Relaxed point defects in InGa2O4F (R-3m)

Each is one defect in a periodic cell, named by the atoms that it adds and removes. Nearby atoms may have rearranged, and its site needn't be the most stable one. Unless it was free, the lattice is the bulk crystal's, which may come from another functional.

F in place of one Ga atom (F10Ga17In9O36, charge +1, atomic moments summing to 0.9 μB), loosely relaxed in r2SCAN+rVV10:
72
Lattice="-4.9084 -8.5016 0 -9.8168 0 0 -3.2723 1.8892 -9.922" pbc="T T T"
In -6.542 -3.773 -9.812
In -11.461 -0.956 -9.796
In -6.539 1.764 -9.599
O -8.214 -4.759 -8.866
O -14.686 -4.736 -8.885
O -13.154 -1.973 -8.88
O -6.544 -1.846 -8.856
O -8.366 0.847 -8.87
O -4.757 0.863 -8.87
O -11.454 1.001 -8.862
O -9.772 -1.966 -8.849
O -10.718 -4.269 -7.981
O -11.497 -6.719 -7.276
O -9.923 -3.846 -6.974
O -6.616 -3.774 -6.985
O -13.247 -3.736 -7
O -11.499 -0.924 -6.999
Ga -14.841 -4.781 -6.935
Ga -8.18 -4.819 -6.913
Ga -6.581 -1.863 -6.891
Ga -13.156 -1.805 -6.918
Ga -9.86 -1.811 -6.914
Ga -11.471 0.958 -6.897
Ga -8.191 0.951 -6.908
Ga -4.981 0.974 -6.874
O -8.208 -6.66 -6.802
O -14.746 -6.623 -6.799
O -8.222 -0.957 -6.845
O -4.955 -0.914 -6.815
F -12.399 -4.243 -5.917
F -8.125 -4.709 -5.003
F -5.069 -4.602 -5.021
F -9.91 -1.966 -5.032
F -13.051 -1.928 -5.014
F -6.564 -1.902 -4.953
F -11.403 0.863 -4.963
F -8.019 0.85 -4.98
F -10 -7.449 -4.933
F -10.734 -4.754 -4.753
O -13.063 -5.652 -3.252
Ga -13.061 -7.536 -3.07
Ga -11.416 -4.724 -3.091
Ga -8.167 -4.745 -3.06
Ga -4.865 -4.719 -3.107
O -8.193 -2.876 -3.108
Ga -9.813 -1.916 -3.065
O -3.269 -0.013 -3.141
Ga -9.773 -7.589 -3.014
Ga -6.553 -7.587 -3.029
O -6.519 -5.69 -3.008
O -11.467 -2.809 -3.016
O -4.898 -2.829 -3.047
Ga -6.556 -1.922 -3.033
Ga -3.273 -1.886 -3.04
O -9.805 -0.008 -3.03
O -6.499 -0.009 -2.906
O -9.733 -5.742 -2.751
O -13.099 -7.487 -1.108
O -11.555 -4.722 -1.134
O -4.815 -4.734 -1.135
O -6.604 -1.968 -1.087
O -9.76 -1.938 -1.1
O -3.29 -1.835 -1.06
O -6.665 -7.588 -0.996
O -8.132 -4.732 -0.994
O -9.642 -7.611 -0.896
In -6.44 -5.659 -0.187
In -9.892 -5.636 -0.231
In -11.46 -2.832 -0.095
In -4.911 -2.849 -0.065
In -9.809 -0.018 -0.092
In -6.559 -0.015 -0.112

F in place of one Ga atom (F10Ga17In9O36, charge -1, atomic moments summing to 0.9 μB), loosely relaxed in r2SCAN+rVV10:
72
Lattice="-4.9084 -8.5016 0 -9.8168 0 0 -3.2723 1.8892 -9.922" pbc="T T T"
In -6.544 -3.778 -9.871
In -11.464 -0.935 -9.871
In -4.914 -0.943 -9.914
In -9.836 1.885 -9.905
In -9.757 -3.758 -9.655
In -6.543 1.823 -9.618
O -8.094 -4.848 -8.866
O -14.691 -4.697 -8.874
O -11.556 -4.656 -8.943
O -13.121 -1.937 -8.876
O -6.578 -1.862 -8.855
O -9.785 -1.756 -8.871
O -8.306 0.837 -8.869
O -4.759 0.914 -8.865
O -11.496 0.974 -8.86
O -11.478 -6.772 -7.179
O -9.706 -3.705 -7.157
O -13.214 -3.717 -7.013
O -14.749 -6.62 -6.887
Ga -14.819 -4.766 -6.916
Ga -8.247 -4.731 -6.859
O -6.584 -3.781 -6.911
Ga -9.814 -1.912 -6.896
Ga -6.57 -1.881 -6.893
Ga -13.116 -1.798 -6.917
O -11.469 -0.936 -6.917
O -4.936 -0.914 -6.871
Ga -8.179 0.924 -6.902
Ga -11.478 0.951 -6.88
Ga -4.942 0.995 -6.861
O -8.186 -6.619 -6.761
O -8.189 -0.959 -6.755
F -12.293 -4.216 -5.979
F -13.124 -7.515 -4.966
F -4.906 -4.626 -4.992
F -9.921 -1.864 -4.963
F -3.341 -1.95 -4.991
F -9.885 -7.495 -4.915
F -8.175 -4.719 -4.921
F -6.424 -1.984 -4.95
F -11.335 0.866 -4.938
F -10.838 -4.936 -4.75
Ga -13.062 -7.538 -3.059
O -6.503 -5.685 -3.106
O -13.063 -5.645 -3.125
Ga -11.398 -4.738 -3.053
O -11.465 -2.837 -3.067
O -8.182 -2.846 -3.11
Ga -9.818 -1.911 -3.058
O -6.531 -0.006 -3.089
O -3.246 -0.019 -3.132
Ga -9.782 -7.601 -2.989
Ga -6.548 -7.557 -2.973
Ga -8.125 -4.734 -2.994
Ga -4.884 -4.742 -3.03
Ga -6.553 -1.893 -3.045
Ga -3.255 -1.891 -3.028
O -9.802 -0.001 -2.957
O -4.892 -2.844 -2.949
O -9.709 -5.732 -2.723
O -13.036 -7.519 -1.113
O -4.912 -4.788 -1.057
O -11.511 -4.7 -1.097
O -9.804 -1.951 -1.108
O -6.609 -1.867 -1.118
O -3.24 -1.836 -1.052
O -9.771 -7.689 -1.016
O -6.628 -7.519 -1.005
O -8.052 -4.693 -1.02
In -9.828 -5.665 -0.228
In -4.92 -2.834 -0.156
In -9.815 -0.004 -0.154

F in place of one Ga atom (F10Ga17In9O36, charge -3, atomic moments summing to 0.8 μB), loosely relaxed in r2SCAN+rVV10:
72
Lattice="-4.9084 -8.5016 0 -9.8168 0 0 -3.2723 1.8892 -9.922" pbc="T T T"
In -8.103 -0.951 -9.85
In -11.394 -0.949 -9.832
In -6.522 -3.797 -9.676
In -11.423 -6.604 -9.551
O -11.407 -4.584 -8.971
O -14.662 -4.818 -8.854
O -8.304 -4.773 -8.904
O -13.04 -1.891 -8.87
O -8.328 0.907 -8.862
O -4.699 0.874 -8.946
O -11.469 0.975 -8.906
O -9.727 -1.938 -8.845
O -6.399 -1.846 -8.818
O -11.377 -6.881 -7.311
O -6.7 -3.91 -7.039
Ga -8.278 -4.754 -6.904
Ga -6.186 -2.022 -6.864
Ga -13.059 -1.821 -6.86
Ga -9.659 -1.784 -6.892
O -11.389 -0.956 -6.947
O -8.021 -0.93 -6.876
Ga -11.503 0.909 -6.935
Ga -4.878 1.035 -6.872
Ga -8.137 1.071 -6.865
O -14.832 -6.751 -6.832
O -8.164 -6.599 -6.832
Ga -14.705 -4.835 -6.829
O -9.8 -3.67 -6.833
O -14.318 -3.073 -6.788
O -4.744 -0.723 -6.691
F -12.948 -5.298 -6.489
F -6.447 -1.933 -4.956
F -9.85 -1.775 -4.958
F -9.982 -7.292 -4.881
F -8.193 -4.814 -4.931
F -5.233 -4.841 -4.875
F -12.777 -1.973 -4.902
F -8.107 0.884 -4.944
F -1.692 0.892 -4.928
F -11.031 -4.466 -4.796
O -13.041 -5.636 -3.176
O -8.142 -2.83 -3.19
O -3.309 -0.025 -3.154
O -4.848 -2.852 -3.075
Ga -9.764 -1.877 -3.058
Ga -9.806 -7.562 -2.988
Ga -6.572 -7.593 -3.024
Ga -13.054 -7.517 -3.045
Ga -11.391 -4.704 -3.035
Ga -8.162 -4.714 -3.036
Ga -4.871 -4.743 -3.018
Ga -6.503 -1.92 -3.029
Ga -3.239 -1.884 -2.983
O -9.783 0.033 -3.028
O -6.54 -0.028 -3.012
O -9.754 -5.688 -2.856
O -6.536 -5.697 -2.91
O -11.408 -2.778 -2.838
O -6.602 -7.653 -1.112
O -9.76 -7.632 -1.053
O -13.067 -7.471 -1.091
O -11.479 -4.774 -1.058
O -4.807 -4.73 -1.052
O -8.149 -4.599 -1.111
O -6.511 -1.96 -1.095
O -9.659 -1.907 -1.136
O -3.282 -1.828 -1.014
In -6.551 -5.684 -0.158
In -11.377 -2.828 -0.121
In -9.797 0.002 -0.14
In -6.535 -0.017 -0.076
In -9.79 -5.686 -0.034

F in place of one In atom (F10Ga18In8O36, charge -2), loosely relaxed in r2SCAN+rVV10:
72
Lattice="-4.9084 -8.5016 0 -9.8168 0 0 -3.2723 1.8892 -9.922" pbc="T T T"
In -11.496 -0.873 -9.913
In -8.184 -0.931 -9.87
In -6.49 1.885 -9.916
F -8.204 -6.088 -9.376
O -14.735 -4.714 -8.851
O -8.18 -4.741 -8.856
O -9.816 -1.96 -8.87
O -6.539 -1.954 -8.876
O -8.19 0.987 -8.861
O -11.437 -4.693 -8.849
O -13.104 -1.907 -8.82
O -11.165 0.793 -8.73
O -5.182 0.762 -8.735
O -8.188 -6.657 -6.854
Ga -14.737 -4.731 -6.918
Ga -11.442 -4.719 -6.917
O -13.091 -3.813 -6.875
O -9.765 -3.815 -6.897
O -6.604 -3.828 -6.921
Ga -13.098 -1.921 -6.882
Ga -9.81 -1.913 -6.905
Ga -6.554 -1.92 -6.928
O -8.183 -0.944 -6.948
Ga -11.426 0.909 -6.901
Ga -4.947 0.904 -6.903
Ga -8.184 0.965 -6.927
O -14.703 -6.587 -6.754
O -11.48 -6.575 -6.811
Ga -8.188 -4.805 -6.769
O -11.456 -1.006 -6.785
O -4.918 -1.008 -6.753
F -9.843 -7.484 -4.973
F -6.578 -7.512 -4.964
F -11.346 -4.63 -4.986
F -4.998 -4.598 -5.001
F -13.079 -2.023 -4.958
F -6.64 -1.983 -5.004
F -9.737 -1.929 -4.97
F -8.123 0.841 -4.982
F -8.197 -4.743 -4.908
O -13.082 -5.619 -3.196
O -3.29 -0.032 -3.156
Ga -13.069 -7.55 -3.051
O -6.533 -5.619 -3.075
Ga -11.433 -4.696 -3.06
Ga -4.899 -4.702 -3.074
O -11.447 -2.809 -3.075
O -8.168 -2.83 -3.071
O -4.911 -2.829 -3.084
Ga -6.539 -1.904 -3.052
O -9.817 0.033 -3.104
O -6.511 -0.041 -3.121
Ga -9.81 -7.573 -3.021
Ga -6.556 -7.55 -3.022
O -9.811 -5.674 -3.049
Ga -8.186 -4.704 -2.988
Ga -9.804 -1.854 -2.977
Ga -3.275 -1.896 -3.036
O -12.868 -7.411 -1.204
O -6.786 -7.434 -1.181
O -9.812 -7.566 -1.078
O -11.419 -4.682 -1.111
O -8.227 -4.673 -1.071
O -4.889 -4.721 -1.099
O -9.803 -1.969 -1.107
O -6.521 -1.919 -1.1
O -3.306 -1.905 -1.099
In -13.041 -5.665 -0.114
In -6.58 -5.663 -0.138
In -9.821 -5.676 -0.004
In -11.41 -2.767 -0.041
In -6.606 -0.006 -0.048

F in place of one In atom (F10Ga18In8O36, charge -4), loosely relaxed in r2SCAN+rVV10:
72
Lattice="-4.9084 -8.5016 0 -9.8168 0 0 -3.2723 1.8892 -9.922" pbc="T T T"
F -9.107 -6.051 -9.806
In -8.132 -0.972 -9.816
O -9.836 -1.904 -8.861
O -6.434 -1.95 -8.852
O -8.168 0.964 -8.859
O -14.694 -4.73 -8.825
O -11.425 -4.743 -8.823
O -13.066 -1.915 -8.826
O -11.286 0.848 -8.818
O -8.097 -4.092 -8.608
O -5.38 0.575 -8.623
O -8.142 -0.974 -6.967
Ga -11.472 0.954 -6.992
O -8.216 -6.59 -6.949
Ga -14.676 -4.751 -6.899
Ga -11.445 -4.734 -6.87
Ga -8.171 -4.686 -6.871
O -13.052 -3.803 -6.928
Ga -13.045 -1.922 -6.901
Ga -9.81 -1.895 -6.931
Ga -6.475 -1.935 -6.929
Ga -8.174 0.931 -6.927
Ga -4.935 0.914 -6.872
O -14.714 -6.626 -6.83
O -11.441 -0.949 -6.823
O -11.498 -6.59 -6.747
O -9.871 -3.757 -6.75
O -6.443 -3.812 -6.635
O -4.835 -1.018 -6.643
F -6.607 -7.515 -5.043
F -14.388 -4.788 -4.992
F -12.878 -2.151 -4.993
F -6.69 -1.806 -4.985
F -9.813 -7.418 -4.947
F -8.314 -4.775 -4.946
F -11.43 -4.744 -4.908
F -9.75 -1.785 -4.945
F -8.24 0.838 -4.944
O -6.453 -5.549 -3.308
O -3.316 -0.135 -3.302
O -4.898 -2.836 -3.202
Ga -6.617 -7.507 -3.133
Ga -4.836 -4.708 -3.071
O -11.414 -2.875 -3.058
O -8.15 -2.838 -3.098
Ga -3.244 -1.956 -3.071
O -6.514 -0.014 -3.108
Ga -13.09 -7.573 -2.981
Ga -9.759 -7.603 -2.956
O -13.033 -5.674 -3.049
O -9.757 -5.699 -2.974
Ga -11.389 -4.756 -2.995
Ga -8.113 -4.739 -2.958
Ga -9.802 -1.867 -2.983
Ga -6.524 -1.895 -3.048
O -9.894 0.054 -3.02
O -7.368 -7.075 -1.531
O -12.932 -7.504 -1.126
O -11.41 -4.748 -1.058
O -4.885 -4.709 -1.128
O -9.792 -2.045 -1.129
O -6.456 -1.935 -1.114
O -3.27 -1.917 -1.129
O -9.854 -7.632 -1.04
O -8.138 -4.649 -1.041
In -6.446 -5.826 -0.029
In -13.08 -5.746 -0.031
In -9.755 -5.705 -0.026
In -11.382 -2.808 -0.03
In -8.174 -2.782 -0.02
In -6.577 -0.031 -0.009
In -3.072 -0.003 -0.037

F in place of one In atom (F10Ga18In8O36, charge -1, atomic moments summing to 0.9 μB), loosely relaxed in r2SCAN+rVV10:
72
Lattice="-4.9084 -8.5016 0 -9.8168 0 0 -3.2723 1.8892 -9.922" pbc="T T T"
In -13.098 -3.78 -9.909
In -8.179 -0.939 -9.885
F -8.183 -6.135 -9.385
O -8.18 -4.793 -8.859
O -14.738 -4.73 -8.858
O -11.439 -4.699 -8.851
O -9.825 -1.946 -8.873
O -6.528 -1.943 -8.878
O -8.21 0.978 -8.866
O -13.097 -1.885 -8.824
O -11.227 0.842 -8.745
O -5.163 0.797 -8.734
O -8.181 -0.951 -6.95
Ga -14.74 -4.737 -6.923
Ga -11.446 -4.72 -6.917
O -13.098 -3.809 -6.886
O -9.763 -3.817 -6.91
O -6.607 -3.832 -6.938
Ga -13.095 -1.916 -6.881
Ga -9.805 -1.918 -6.903
Ga -6.554 -1.925 -6.926
Ga -8.185 0.949 -6.922
Ga -4.949 0.902 -6.868
O -8.193 -6.662 -6.847
O -14.721 -6.612 -6.793
O -11.481 -6.588 -6.825
Ga -8.189 -4.805 -6.756
O -11.448 -0.988 -6.807
O -4.92 -1.001 -6.765
Ga -11.446 0.912 -6.849
F -9.844 -7.492 -4.961
F -11.356 -4.625 -4.994
F -5.007 -4.634 -5.009
F -13.063 -2.005 -4.961
F -6.636 -1.987 -5.005
F -9.743 -1.929 -4.972
F -8.134 0.851 -4.987
F -6.573 -7.504 -4.94
F -8.18 -4.735 -4.905
O -13.079 -5.615 -3.19
Ga -13.069 -7.543 -3.058
O -9.812 -5.668 -3.058
O -6.535 -5.625 -3.054
Ga -11.43 -4.695 -3.063
Ga -4.9 -4.706 -3.075
O -11.436 -2.803 -3.057
O -8.17 -2.829 -3.055
O -4.907 -2.829 -3.081
Ga -6.538 -1.902 -3.06
O -9.813 0.033 -3.101
O -6.512 -0.035 -3.111
O -3.285 -0.024 -3.136
Ga -9.808 -7.565 -3.022
Ga -6.55 -7.551 -3.007
Ga -8.186 -4.707 -2.99
Ga -3.271 -1.891 -3.036
Ga -9.796 -1.846 -2.992
O -6.748 -7.453 -1.155
O -12.893 -7.412 -1.201
O -9.804 -7.551 -1.081
O -11.416 -4.68 -1.106
O -8.227 -4.691 -1.069
O -4.891 -4.723 -1.09
O -9.798 -1.941 -1.092
O -6.529 -1.913 -1.092
O -3.298 -1.897 -1.09
In -13.043 -5.663 -0.109
In -6.575 -5.67 -0.129
In -6.591 0.013 -0.096
In -8.143 -8.495 -0.013
In -11.415 -2.771 -0.043
In -8.212 -2.793 -0.017

F in place of one In atom (F10Ga18In8O36, charge -3, atomic moments summing to 0.9 μB), loosely relaxed in r2SCAN+rVV10:
72
Lattice="-4.9084 -8.5016 0 -9.8168 0 0 -3.2723 1.8892 -9.922" pbc="T T T"
In -11.364 -6.603 -9.914
In -9.78 -3.857 -9.912
In -8.161 -0.956 -9.876
O -14.716 -4.705 -8.864
O -11.546 -4.672 -8.874
O -13.1 -1.905 -8.864
O -9.833 -1.908 -8.88
O -6.476 -1.925 -8.885
O -8.169 0.966 -8.878
O -11.278 0.844 -8.79
F -9.378 -5.893 -8.668
O -8.043 -4.174 -8.699
O -5.287 0.577 -8.71
O -8.153 -0.965 -6.968
O -11.453 -6.588 -6.852
Ga -8.173 -4.76 -6.902
Ga -14.696 -4.731 -6.927
Ga -11.453 -4.727 -6.944
O -13.076 -3.788 -6.885
O -9.843 -3.794 -6.853
Ga -13.072 -1.914 -6.928
Ga -9.801 -1.922 -6.93
Ga -6.494 -1.923 -6.933
Ga -11.39 0.905 -6.936
Ga -8.146 0.941 -6.927
Ga -4.874 0.95 -6.901
O -14.669 -6.604 -6.847
O -11.437 -1.002 -6.847
O -8.105 -6.659 -6.746
O -6.484 -3.804 -6.715
O -4.861 -0.986 -6.722
F -9.896 -7.468 -4.966
F -14.55 -4.764 -4.984
F -11.44 -4.73 -4.977
F -8.304 -4.696 -4.967
F -12.979 -2.015 -4.986
F -9.739 -1.884 -4.98
F -6.648 -1.823 -4.993
F -11.332 0.874 -4.986
F -8.145 0.874 -4.978
O -6.52 -5.639 -3.211
O -4.904 -2.834 -3.173
O -3.282 -0.03 -3.208
Ga -6.539 -7.557 -3.054
O -13.066 -5.67 -3.084
Ga -11.429 -4.732 -3.081
Ga -4.89 -4.72 -3.077
O -11.438 -2.845 -3.088
O -8.138 -2.842 -3.099
Ga -6.524 -1.896 -3.057
Ga -3.265 -1.903 -3.077
O -9.805 -0.001 -3.08
O -6.512 -0.024 -3.096
Ga -13.073 -7.579 -3.013
Ga -9.799 -7.577 -3.022
O -9.791 -5.678 -3.039
Ga -8.151 -4.721 -3.024
Ga -9.786 -1.885 -3.017
O -6.776 -7.42 -1.221
O -9.786 -2.033 -1.152
O -9.807 -7.592 -1.094
O -12.95 -7.511 -1.146
O -11.431 -4.731 -1.135
O -8.142 -4.711 -1.095
O -4.91 -4.699 -1.143
O -6.49 -1.917 -1.113
O -3.294 -1.897 -1.142
In -13.063 -5.712 -0.141
In -9.81 -5.669 -0.071
In -11.4 -2.826 -0.137
In -8.195 -2.783 -0.02
In -6.593 -0.012 -0.017

F in place of one In atom (F10Ga18In8O36, charge +1, atomic moments summing to 2.5 μB), loosely relaxed in r2SCAN+rVV10:
72
Lattice="-4.9084 -8.5016 0 -9.8168 0 0 -3.2723 1.8892 -9.922" pbc="T T T"
In -11.459 -0.923 -9.891
In -9.863 1.874 -9.864
In -6.585 1.872 -9.884
In -9.8 -3.754 -9.83
In -6.578 -3.782 -9.845
O -11.456 -4.748 -8.859
O -13.113 -1.897 -8.856
O -9.81 -1.846 -8.855
O -11.476 0.935 -8.918
O -8.191 0.913 -8.857
O -14.727 -4.715 -8.844
O -8.191 -4.544 -8.765
O -6.553 -1.849 -8.836
O -5.021 0.872 -8.754
Ga -11.507 0.964 -7.042
O -14.749 -6.612 -6.923
O -11.465 -6.629 -6.865
O -8.23 -6.591 -6.903
Ga -14.735 -4.725 -6.87
Ga -11.468 -4.728 -6.868
Ga -8.199 -4.702 -6.868
Ga -13.101 -1.889 -6.881
Ga -9.841 -1.874 -6.925
Ga -6.563 -1.882 -6.871
O -11.483 -0.938 -6.918
Ga -8.209 0.929 -6.927
O -13.097 -3.78 -6.841
O -9.86 -3.764 -6.849
O -6.536 -3.766 -6.814
O -8.199 -0.951 -6.841
O -4.919 -0.935 -6.826
Ga -4.908 0.952 -6.767
F -1.692 0.954 -5.098
F -13.117 -7.523 -5.015
F -9.875 -1.882 -5.008
F -9.764 -7.531 -4.886
F -14.743 -4.788 -4.931
F -11.435 -4.786 -4.941
F -8.197 -4.778 -4.939
F -6.556 -1.858 -4.934
F -3.244 -1.829 -4.942
Ga -6.519 -7.58 -3.256
Ga -13.096 -7.568 -3.144
O -13.089 -5.691 -3.063
O -11.45 -2.851 -3.072
O -8.187 -2.851 -3.081
Ga -9.816 -1.902 -3.14
O -9.817 -0.012 -3.121
O -6.549 0.017 -3.071
Ga -9.813 -7.552 -2.974
O -9.815 -5.669 -2.985
O -6.549 -5.733 -3.014
Ga -11.456 -4.742 -3.018
Ga -8.175 -4.743 -3.007
Ga -4.912 -4.739 -3.012
O -4.894 -2.84 -3.045
Ga -6.54 -1.891 -3.021
Ga -3.263 -1.885 -3.025
O -3.23 0.03 -2.99
O -13 -7.486 -1.162
O -9.83 -2.03 -1.175
O -6.476 -7.616 -1.076
O -11.494 -4.738 -1.062
O -4.917 -4.738 -1.078
O -6.548 -1.882 -1.092
O -3.246 -1.868 -1.072
O -9.832 -7.585 -1.04
O -8.15 -4.734 -1.046
F -5.339 -8.304 -0.489
In -4.911 -2.839 -0.051
In -9.828 -5.668 -0.011
In -11.461 -2.853 0.001

O in place of one F atom (F8Ga18In9O37, charge -1), loosely relaxed in r2SCAN+rVV10:
72
Lattice="-4.9084 -8.5016 0 -9.8168 0 0 -3.2723 1.8892 -9.922" pbc="T T T"
In -9.82 1.883 -9.917
In -3.268 1.886 -9.909
In -11.456 -6.608 -9.83
In -9.823 -3.78 -9.819
O -14.76 -4.724 -8.876
O -8.131 -4.73 -8.859
O -13.105 -1.863 -8.875
O -6.532 -1.902 -8.879
O -4.882 0.904 -8.859
O -11.474 -4.717 -8.792
O -9.816 -1.846 -8.841
O -11.45 0.937 -8.837
O -8.216 0.918 -8.843
O -11.457 -6.658 -6.961
O -9.786 -3.762 -6.969
O -14.731 -6.609 -6.874
O -8.187 -6.614 -6.872
Ga -14.733 -4.717 -6.908
Ga -8.18 -4.721 -6.883
O -13.138 -3.755 -6.948
Ga -13.101 -1.893 -6.908
Ga -9.82 -1.889 -6.884
Ga -6.543 -1.896 -6.916
O -8.177 -0.951 -6.859
O -11.463 -0.949 -6.867
Ga -11.457 0.942 -6.882
Ga -8.186 0.94 -6.885
Ga -4.915 0.936 -6.884
O -6.548 -3.778 -6.842
O -4.916 -0.95 -6.846
Ga -11.469 -4.721 -6.734
F -13.095 -7.546 -4.962
F -9.825 -7.539 -4.958
F -14.699 -4.737 -4.966
O -11.459 -4.723 -4.961
F -8.209 -4.72 -4.957
F -13.07 -1.903 -4.966
F -9.823 -1.901 -4.962
F -6.556 -1.89 -4.965
F -11.442 0.94 -4.959
Ga -11.437 -4.731 -3.189
O -6.542 -5.673 -3.08
O -8.175 -2.84 -3.054
O -4.901 -2.836 -3.057
O -9.82 0.003 -3.062
O -6.534 0.001 -3.063
O -3.264 0.002 -3.074
Ga -13.086 -7.561 -3.038
Ga -9.804 -7.557 -3.018
Ga -6.545 -7.555 -3.008
O -13.12 -5.689 -2.951
O -9.768 -5.694 -2.975
Ga -8.173 -4.732 -3.016
Ga -4.909 -4.73 -3.042
O -11.448 -2.794 -2.956
Ga -9.812 -1.888 -3.037
Ga -6.539 -1.891 -3.043
Ga -3.265 -1.884 -3.042
O -13.088 -7.606 -1.081
O -11.432 -4.735 -1.132
O -4.958 -4.719 -1.065
O -9.779 -1.867 -1.079
O -6.547 -1.886 -1.088
O -3.301 -1.853 -1.065
O -9.803 -7.588 -1.049
O -6.556 -7.549 -1.044
O -8.146 -4.726 -1.047
In -13.083 -5.669 -0.106
In -11.451 -2.843 -0.098
In -9.817 -5.67 -0.001
In -8.177 -2.832 -0.004
In -4.911 -2.835 -0.014

O in place of one Ga atom (F9Ga17In9O37, charge +1, atomic moments summing to 1.7 μB), loosely relaxed in r2SCAN+rVV10:
72
Lattice="-4.9084 -8.5016 0 -9.8168 0 0 -3.2723 1.8892 -9.922" pbc="T T T"
In -16.34 -3.774 -9.915
In -11.445 -0.947 -9.909
In -8.169 -0.94 -9.872
In -13.077 1.877 -9.917
In -6.517 1.864 -9.864
O -8.185 -4.731 -8.868
O -14.689 -4.721 -8.823
O -13.099 -1.912 -8.832
O -9.828 -1.91 -8.848
O -6.521 -1.89 -8.825
O -11.433 0.947 -8.842
O -4.891 0.91 -8.848
O -8.186 0.956 -8.809
O -11.24 -4.604 -8.719
O -11.011 -4.472 -7.275
O -11.51 -6.806 -7.045
O -9.802 -3.782 -6.965
O -8.204 -6.654 -6.885
Ga -14.836 -4.78 -6.864
Ga -8.176 -4.8 -6.912
O -6.612 -3.793 -6.855
O -13.317 -3.713 -6.907
Ga -13.125 -1.85 -6.867
Ga -9.877 -1.851 -6.9
Ga -6.563 -1.896 -6.869
O -8.227 -0.982 -6.869
O -11.493 -0.936 -6.863
Ga -11.482 0.928 -6.891
Ga -4.913 0.903 -6.874
O -14.772 -6.643 -6.828
O -4.93 -0.952 -6.809
Ga -8.267 0.896 -6.824
F -9.92 -7.466 -4.97
F -6.581 -7.531 -4.955
F -14.724 -4.732 -4.965
F -8.242 -4.747 -4.988
F -13.032 -2.005 -4.966
F -9.847 -1.988 -4.99
F -11.536 -4.687 -4.932
F -6.586 -1.848 -4.946
F -8.102 0.927 -4.937
Ga -11.468 -4.721 -3.116
Ga -8.182 -4.725 -3.053
O -4.903 -2.829 -3.077
O -9.809 -0.007 -3.066
O -3.282 -0.004 -3.09
Ga -13.076 -7.56 -3.009
Ga -6.544 -7.565 -3.039
Ga -9.798 -7.543 -3.035
O -13.111 -5.694 -3.018
O -9.803 -5.671 -3
O -6.535 -5.661 -3.014
Ga -4.888 -4.716 -3.049
O -11.446 -2.806 -2.965
O -8.17 -2.84 -3.045
Ga -9.811 -1.898 -3.043
Ga -6.53 -1.889 -3.019
Ga -3.269 -1.893 -3.026
O -6.511 0.01 -2.971
O -6.565 -7.571 -1.061
O -11.462 -4.736 -1.098
O -8.175 -4.735 -1.057
O -4.845 -4.671 -1.083
O -9.786 -1.89 -1.06
O -6.523 -1.9 -1.052
O -3.297 -1.872 -1.055
O -13.078 -7.561 -1.046
O -9.73 -7.534 -0.99
In -6.461 -5.627 -0.144
In -11.455 -2.847 -0.062
In -9.831 -5.632 -0.039
In -6.527 0 -0.016

O in place of one Ga atom (F9Ga17In9O37, charge -1), loosely relaxed in r2SCAN+rVV10:
72
Lattice="-4.9084 -8.5016 0 -9.8168 0 0 -3.2723 1.8892 -9.922" pbc="T T T"
In -6.542 -3.781 -9.907
In -11.449 -0.943 -9.913
In -8.174 -0.941 -9.863
In -3.266 1.881 -9.893
In -11.445 -6.662 -9.569
In -13.131 -3.76 -9.605
O -14.858 -4.876 -8.883
O -8.213 -4.716 -8.876
O -9.828 -1.936 -8.872
O -6.5 -1.875 -8.854
O -13.108 -1.754 -8.88
O -4.79 0.829 -8.875
O -8.367 0.917 -8.867
O -11.418 0.956 -8.856
O -11.178 -4.565 -8.714
O -11.479 -6.883 -7.203
O -10.994 -4.361 -7.232
O -13.365 -3.689 -7.203
O -8.207 -6.662 -6.884
Ga -14.774 -4.759 -6.902
Ga -8.152 -4.809 -6.909
O -9.752 -3.758 -6.911
O -6.603 -3.78 -6.882
Ga -13.125 -1.927 -6.871
Ga -6.542 -1.889 -6.897
Ga -9.859 -1.838 -6.926
O -8.214 -0.982 -6.898
O -11.485 -0.941 -6.865
Ga -11.459 0.936 -6.9
Ga -8.202 0.929 -6.883
Ga -4.951 0.891 -6.849
O -14.741 -6.643 -6.739
O -4.912 -0.977 -6.745
F -8.145 -4.772 -4.966
F -5.015 -4.681 -4.964
F -9.86 -1.973 -4.987
F -9.94 -7.528 -4.914
F -6.625 -7.483 -4.938
F -11.447 -4.564 -4.858
F -12.959 -2.018 -4.934
F -6.638 -1.805 -4.938
F -7.999 0.841 -4.945
Ga -13.093 -7.555 -3.05
O -13.109 -5.683 -3.089
Ga -11.445 -4.733 -3.068
Ga -4.884 -4.707 -3.073
O -8.179 -2.86 -3.087
O -4.9 -2.818 -3.101
Ga -9.803 -1.886 -3.061
O -9.828 0.006 -3.15
O -3.288 -0.005 -3.103
Ga -6.562 -7.579 -3.006
O -9.796 -5.683 -3.044
Ga -8.202 -4.735 -3.003
Ga -6.54 -1.904 -3.038
Ga -3.277 -1.875 -3.003
Ga -9.776 -7.531 -2.934
O -6.536 -5.666 -2.935
O -11.449 -2.799 -2.856
O -6.499 0.011 -2.864
O -13.161 -7.546 -1.115
O -11.429 -4.801 -1.063
O -4.834 -4.666 -1.106
O -6.547 -1.97 -1.104
O -9.729 -1.836 -1.127
O -6.6 -7.62 -1.04
O -8.246 -4.749 -1.028
O -3.334 -1.821 -1.031
O -9.667 -7.484 -0.905
In -6.49 -5.646 -0.234
In -11.44 -2.831 -0.195
In -6.551 -0.012 -0.182
